Relaxed structures: amorphous C60B18N17H5 at 2.364 g/cm³

A learned potential made each cell by melting and quenching, and DFT then relaxed it at 0 K.

A cell of the glass, at a fixed density (B19C63H5N18), relaxed in r2SCAN+rVV10:
105
Lattice="9.4965 0 0 0 9.4965 0 0 0 9.4965" pbc="T T T"
H 7.331 3.536 0.207
B 1.999 4.456 0.302
C 8.651 7.586 0.252
C 4.04 9.087 0.356
C 6.482 6.846 0.452
C 1.288 9.106 0.565
C 7.82 8.626 0.848
B 4.064 5.406 0.949
B 2.85 1.649 0.964
C 6.488 8.238 0.97
C 2.769 9.088 0.994
N 3.001 4.556 1.274
C 8.355 0.302 1.386
C 5.278 9.09 1.435
C 0.328 0.247 1.687
C 5.988 0.977 1.743
N 3.958 2.208 1.723
C 7.415 1.2 1.923
B 6.141 6.338 1.871
N 1.827 2.167 1.955
N 4.816 5.929 2.04
C 5.209 2.058 2.09
C 0.737 1.591 2.27
B 3.304 3.449 2.262
C 2.96 8.682 2.396
C 7.876 2.38 2.625
C 4.387 8.67 2.702
C 7.053 3.521 2.925
C 5.606 3.179 3.013
B 0.365 8.628 2.993
C 7.686 4.78 3.127
C 9.108 7.218 3.08
C 6.933 6.143 3.238
C 1.923 8.265 3.192
C 9.268 2.232 3.251
C 9.041 4.789 3.436
B 4.775 5.377 3.402
C 0.255 5.994 3.418
N 7.814 7.299 3.439
C 4.239 3.944 3.455
B 7.552 8.638 4.021
C 4.737 8.686 4
C 0.092 3.568 4.081
N 8.839 9.345 4.062
N 5.848 5.942 4.242
C 8.999 1.171 4.358
C 4.915 3.064 4.426
C 1.275 6.232 4.378
C 2.073 7.39 4.367
C 6.085 9.051 4.548
H 6.743 1.645 4.607
C 5.88 1.014 4.725
C 4.679 1.651 4.815
C 1.337 3.83 4.959
C 3.656 9.009 5.033
C 3.502 0.891 5.224
H 5.484 3.606 5.181
B 8.597 3.32 5.39
C 1.456 5.212 5.383
C 2.677 8.063 5.448
C 8.858 1.805 5.578
H 6.106 8.607 5.554
C 2.223 1.412 5.657
C 2.06 2.898 5.727
B 5.897 6.037 5.685
N 7.917 4.07 6.378
N 4.693 5.628 6.365
N 7.062 6.508 6.486
C 1.317 0.838 6.557
C 1.958 5.557 6.645
C 0.052 1.559 6.767
C 2.847 3.314 6.812
C 2.078 8.067 6.785
B 7.798 5.414 6.984
C 2.874 4.655 7.167
B 6.77 7.788 7.239
N 7.48 8.965 7.152
B 6.694 0.58 7.332
N 6.748 2.067 7.346
C 1.778 6.808 7.411
C 1.548 9.2 7.372
C 4.141 5.357 7.487
C 7.646 3.102 7.624
N 5.21 0.585 7.731
B 5.472 1.965 7.939
B 9.066 2.491 7.859
N 5.412 7.751 8.028
B 3.358 2.7 8.145
B 4.746 8.974 8.438
N 4.739 3.032 8.532
H 9.37 0.278 8.562
C 8.075 5.284 8.597
C 0.783 9.186 8.64
C 7.111 4.05 8.748
C 1.272 6.738 8.703
N 0.324 3.24 8.784
B 5.523 4.178 8.755
B 9.464 4.691 8.871
C 4.672 5.57 8.875
C 5.487 6.715 8.912
N 2.455 2.033 9.08
C 1.564 3.122 9.253
N 1.088 5.457 9.27
C 7.845 6.517 9.416
C 0.578 7.868 9.355

A cell of the glass, at a fixed density (B19C63H5N18), relaxed in r2SCAN+rVV10:
105
Lattice="9.4965 0 0 0 9.4965 0 0 0 9.4965" pbc="T T T"
N 1.693 3.466 0.384
B 2.97 4.042 0.484
C 3.182 5.659 0.456
H 7.799 7.764 0.498
C 1.92 6.422 0.601
C 8.839 7.461 0.579
N 6.874 2.316 0.746
H 7.909 2.47 0.715
N 4.13 3.184 0.689
C 7.364 5.035 0.69
C 6.065 5.474 0.669
B 1.357 2.297 1.194
B 3.912 1.894 1.375
N 0.009 2.005 1.403
C 9.174 6.407 1.418
B 6.507 1.289 1.615
C 1.036 6.004 1.579
N 5.039 1.003 1.744
N 2.523 1.511 1.659
B 9.113 0.791 1.935
C 3.837 5.566 1.85
C 5.253 5.578 1.896
C 8.118 5.461 1.972
B 2.151 0.205 2.12
N 7.621 0.489 2.164
N 0.722 9.3 2.303
B 4.678 9.331 2.479
N 3.277 8.876 2.598
C 1.507 5.235 2.691
C 2.979 5.219 2.927
C 8.63 4.508 3.026
B 7.203 9.013 3.084
C 5.853 5.573 3.182
C 7.288 5.918 3.2
B 0.395 8.307 3.276
N 5.762 8.782 3.369
C 0.514 4.665 3.487
B 7.841 3.506 3.896
C 8.391 8.225 3.857
B 2.885 8.316 3.866
H 1.048 0.435 3.981
N 6.622 2.861 4.014
N 1.539 7.811 4.092
C 3.66 4.922 4.153
C 7.719 6.91 4.182
C 5.032 5.282 4.326
B 5.79 2.077 4.62
B 5.067 9.167 4.554
C 1.068 1.185 4.719
C 0.72 3.976 4.703
C 9.29 1.815 5.013
N 3.76 8.682 4.991
N 4.961 1.077 5.119
C 9.056 3.236 5.171
N 3.066 4.225 5.222
C 8.257 9.046 5.158
B 3.55 0.611 5.292
C 2.183 1.366 5.447
C 1.809 3.676 5.417
B 1.54 7.257 5.362
C 8.324 0.953 5.488
C 7.248 6.992 5.486
C 5.516 5.304 5.717
C 7.617 8.238 6.046
C 3.779 3.905 6.345
C 6.402 6.175 6.258
C 1.968 2.48 6.431
C 8.435 3.727 6.395
N 1.772 6.718 6.493
C 7.515 1.529 6.553
C 4.915 4.484 6.684
C 7.48 2.919 6.923
C 3.209 2.868 7.072
C 7.027 8.72 7.217
H 9.478 2.082 7.337
B 0.899 5.978 7.309
C 6.938 0.604 7.431
N 8.988 6.292 7.436
B 9.019 4.655 7.609
C 1.009 2.1 7.654
N 1.04 4.636 7.78
C 6.391 6.422 7.791
C 6.241 7.858 7.952
C 3.847 2.27 8.086
C 5.412 4.247 8.064
B 7.846 5.931 8.095
C 1.24 0.697 8.219
C 6.837 3.529 8.156
C 2.538 0.117 8.376
C 3.705 0.897 8.413
C 6.092 1.098 8.389
B 1.204 3.462 8.543
C 5.088 8.402 8.475
C 4.965 0.292 8.601
C 3.952 7.61 8.738
C 0.187 9.445 8.732
H 8.704 0.401 8.759
C 7.862 4.476 8.833
C 5.451 5.618 8.765
C 2.693 8.271 8.801
C 4.82 3.064 8.894
C 6.203 2.443 8.997
C 4.13 6.275 9.017
C 1.622 7.584 9.368
C 0.345 8.192 9.391

A cell of the glass, at a fixed density (B19C63H5N18), relaxed in r2SCAN+rVV10:
105
Lattice="9.4965 0 0 0 9.4965 0 0 0 9.4965" pbc="T T T"
C 2.353 4.252 0.206
N 1.542 8.955 0.237
C 6.781 8.767 0.278
C 7.747 0.334 0.503
N 8.479 5.157 0.622
C 4.563 3.572 0.704
B 5.589 6.499 0.722
C 6.759 7.536 0.828
N 1.927 1.565 0.945
C 8.839 2.79 1.009
N 2.819 5.328 1.042
B 4.901 2.085 1.123
C 9.413 4.121 1.08
B 1.733 0.268 1.505
H 2.053 2.41 1.484
B 8.749 6.21 1.557
C 7.789 0.811 1.82
B 4.031 4.637 1.838
C 7.819 7.307 1.815
C 8.153 2.159 2.023
B 2.011 6.133 1.998
N 4.947 6.043 2.052
C 4.51 1.63 2.534
C 0.117 4.602 2.532
C 0.553 5.999 2.53
B 4.114 7.277 2.515
N 4.678 8.603 2.626
C 4.538 0.292 2.658
N 2.732 7.113 2.712
C 8.011 8.154 2.909
C 7.585 0.025 2.996
N 1.662 9.422 2.977
C 3.407 3.817 3.054
C 8.19 2.74 3.23
B 5.847 5.792 3.22
C 3.568 2.483 3.256
C 8.966 3.898 3.552
N 6.261 4.509 3.565
B 1.824 7.933 3.639
H 2.621 4.247 3.676
C 0.455 6.898 3.836
C 1.839 0.824 4.02
C 8.771 7.765 4.012
C 7.466 0.638 4.244
N 2.707 1.84 4.182
C 7.661 2.051 4.349
C 5.81 6.8 4.338
H 6.169 7.811 4.338
C 6.02 3.954 4.693
C 8.876 4.046 4.946
C 0.861 6.085 5.053
C 6.682 2.794 5.23
C 2.386 7.871 5.239
N 1.365 0.71 5.33
C 4.927 6.497 5.309
B 8.162 8.265 5.328
N 7.295 9.441 5.404
C 8.169 2.887 5.549
C 4.896 4.113 5.567
C 4.212 5.303 5.639
C 2.068 6.436 5.573
B 2.712 1.544 5.735
C 0.048 5.069 5.796
C 3.646 8.467 5.782
C 5.795 2.055 6.112
C 2.878 5.323 6.056
B 1.567 8.984 6.098
C 3.674 0.32 6.163
C 4.713 7.604 6.215
C 4.622 2.907 6.255
C 0.923 4.026 6.533
C 2.306 4.09 6.481
N 8.243 7.434 6.458
B 6.639 0.733 6.662
B 8.597 6.051 6.734
C 8.602 2.35 6.83
C 3.127 2.801 6.773
C 5.705 7.855 7.11
C 0.263 2.977 7.243
C 4.391 0.454 7.348
B 7.094 7.1 7.287
C 7.864 1.324 7.528
N 1.396 8.933 7.576
C 5.547 9.168 7.681
N 7.703 5.903 7.865
C 3.118 2.341 8.328
C 4.18 1.346 8.37
N 2.671 6.866 8.542
C 1.483 0.277 8.638
C 0.671 2.754 8.639
B 1.862 7.908 8.64
H 0.667 4.927 8.729
N 6.68 3.929 8.845
C 8.213 1.139 8.893
B 7.648 4.979 8.944
C 1.802 1.719 8.965
N 4.949 5.85 9.094
C 5.75 9.448 9.077
B 5.427 4.431 9.244
C 9.04 2.186 9.346
H 6.859 3.045 9.299
C 3.344 3.431 9.337
B 3.471 6.061 9.284
C 0.962 4.095 9.376
C 5.049 1.082 9.461

A cell of the glass, at a fixed density (B19C63H6N17), relaxed in r2SCAN+rVV10:
105
Lattice="9.4627 0 0 0 9.4627 0 0 0 9.4627" pbc="T T T"
N 4.575 6.878 0.012
N 6.088 0.926 0.363
C 3.412 6.228 0.381
N 8.544 0.647 0.548
C 2.197 4.152 0.451
B 1.296 8.478 0.486
C 4.768 4.156 0.641
B 8.96 4.608 0.939
C 3.472 4.815 0.91
B 4.858 1.129 0.976
B 7.331 1.263 1.044
H 6.718 3.59 1.04
C 1.051 4.79 1.007
B 2.271 7.087 1.011
B 7.093 6.43 1.26
N 1.427 0.215 1.364
B 0.217 0.994 1.414
B 4.764 7.399 1.408
C 5.82 3.99 1.505
N 3.752 1.185 1.588
C 1.221 6.04 1.633
N 8.345 5.765 1.717
H 3.368 5.005 1.994
N 6.099 7.249 1.965
N 3.446 7.598 2.021
B 2.726 0.479 2.185
C 9.451 6.519 2.156
C 7.605 2.063 2.262
H 0.023 3.094 2.328
C 9.092 2.073 2.5
C 5.82 3.675 2.897
C 0.046 7.638 2.974
C 6.663 2.618 3.204
B 2.737 8.066 3.176
C 8.636 8.696 3.342
C 6.248 7.626 3.392
H 5.306 8.131 3.648
C 7.3 8.708 3.619
N 3.091 9.376 3.598
C 0.14 1.588 3.839
C 4.86 4.293 3.831
C 1.295 7.743 3.872
C 0.035 0.245 3.983
C 5.033 5.602 4.222
C 6.289 6.377 4.238
B 6.218 1.666 4.291
C 3.661 3.586 4.263
C 2.447 4.315 4.417
C 2.451 5.711 4.359
C 6.798 0.246 4.504
C 1.202 2.304 4.531
C 1.296 6.428 4.548
C 1.188 3.704 4.71
B 3.794 6.339 4.72
C 2.378 0.248 4.828
C 3.698 2.282 4.812
C 1.034 9.005 4.755
N 2.387 1.69 4.864
C 0.125 5.882 5.086
C 7.246 6.002 5.109
C 4.941 1.643 5.164
C 0.073 4.452 5.173
C 8.473 6.728 5.485
C 7.203 4.728 5.848
C 8.364 3.947 5.912
N 3.855 7.143 5.948
C 6.54 9.398 5.851
B 0.241 9.071 6.124
H 4.017 9.231 6.064
C 5.455 0.797 6.247
C 2.952 9.254 6.213
C 8.591 7.916 6.345
C 2.735 7.806 6.508
B 4.232 5.985 6.753
C 7.413 8.73 6.761
N 0.365 0.752 6.914
B 6.161 4.545 6.952
N 3.129 5.111 7.048
C 8.475 3.247 7.145
C 1.766 7.107 7.198
C 2.721 0.834 7.291
H 3.255 4.138 7.314
C 1.953 5.678 7.321
N 5.464 5.776 7.384
C 1.387 1.362 7.494
C 5.161 0.892 7.591
B 0.248 7.411 7.739
B 0.686 4.989 7.823
C 3.829 1.45 7.863
C 6.058 3.397 7.996
C 0.147 3.523 8.118
N 9.208 6.028 8.095
C 7.371 9.245 8.102
C 7.445 3.32 8.189
C 1.266 2.547 8.296
C 6.192 0.5 8.493
C 3.704 2.65 8.611
B 5.672 6.288 8.694
B 8.129 5.525 8.814
C 4.886 3.392 8.9
N 0.158 8.395 8.938
C 2.367 3.062 9.018
C 8.543 9.208 9.004
C 8.449 3.847 9.172
N 6.941 6.198 9.321

A cell of the glass, at a fixed density (B19C63H5N18), relaxed in r2SCAN+rVV10:
105
Lattice="9.4965 0 0 0 9.4965 0 0 0 9.4965" pbc="T T T"
H 2.368 0.721 0.076
N 4.975 2.796 0.141
C 1.721 2.671 0.304
N 7.056 0.428 0.461
B 8.668 2.787 0.474
C 7.295 7.139 0.456
B 8.564 0.383 0.654
B 6.142 3.494 0.667
C 4.009 1.957 0.845
C 4.872 6.76 0.89
C 8.7 7.301 0.94
N 1.064 5.295 1.09
C 9.294 8.526 1.137
C 6.139 7.367 1.232
N 4.683 0.694 1.257
B 9.289 5.929 1.479
B 6.165 0.472 1.561
C 8.888 1.75 1.618
C 1.809 2.893 1.733
N 5.988 4.378 1.731
C 1.157 8.688 1.694
C 2.121 7.726 1.765
C 1.461 4.331 2.038
C 4.107 6.154 1.972
C 3.998 0.074 2.24
C 1.555 0.507 2.182
C 0.76 1.784 2.274
C 3.148 2.317 2.272
C 2.957 6.869 2.403
C 6.09 8.34 2.373
C 2.828 0.827 2.5
B 4.749 4.889 2.454
N 8.416 5.287 2.533
B 7.043 4.809 2.562
C 6.66 1.329 2.83
C 7.979 1.734 2.779
C 4.748 8.625 2.95
H 9.013 7.865 3.166
C 1.301 4.578 3.363
C 6.901 7.976 3.562
B 3.692 2.993 3.674
N 4.469 4.169 3.725
C 2.294 6.838 3.7
C 0.558 2.119 3.798
C 8.197 7.688 3.844
C 8.595 2.148 3.938
B 7.999 5.609 3.927
C 6.03 1.59 4.045
N 6.742 4.949 4.005
C 1.358 5.845 4.121
H 5.016 1.251 4.175
C 0.951 3.506 4.202
C 4.72 8.187 4.284
B 5.621 4.322 4.615
C 5.986 7.738 4.618
C 2.369 7.838 4.645
N 1.112 1.098 4.714
C 8.483 6.741 4.97
N 3.426 2.367 5.063
C 6.588 2.381 5.073
C 7.968 2.643 5.072
C 0.425 6.627 5.169
C 3.667 7.969 5.185
B 0.432 9.4 5.325
C 0.479 4.026 5.378
B 2.196 1.61 5.506
C 1.201 7.928 5.52
C 1.123 5.382 5.633
C 5.69 3.309 5.905
C 6.269 7.216 5.87
C 4.315 2.69 6.042
C 8.806 3.471 5.974
C 7.587 6.838 6.151
N 8.817 9.452 6.237
C 3.876 7.315 6.395
B 7.522 0.39 6.502
C 1.919 5.497 6.842
C 5.208 7.089 6.805
N 2.004 1.416 6.897
C 1.596 7.792 7.016
H 1.062 1.231 7.211
C 2.726 6.771 7.245
N 6.506 0.5 7.329
N 4.057 2.443 7.32
C 8.654 3.678 7.334
C 6.171 3.475 7.376
N 7.928 6.609 7.429
H 8.911 6.445 7.63
B 9.374 9.231 7.677
B 2.929 1.801 7.85
C 7.398 3.503 8.009
C 1.465 4.827 7.958
N 1.007 8.377 7.962
C 0.401 3.847 8.085
C 5.495 6.794 8.114
B 5.06 2.91 8.229
B 6.951 6.732 8.523
B 7.241 0.518 8.563
N 8.754 0.511 8.618
C 3.064 6.486 8.726
C 4.427 6.696 9.07
C 0.502 3.052 9.201
B 1.911 5.533 9.286
C 2.782 1.729 9.377
N 7.445 3.35 9.424
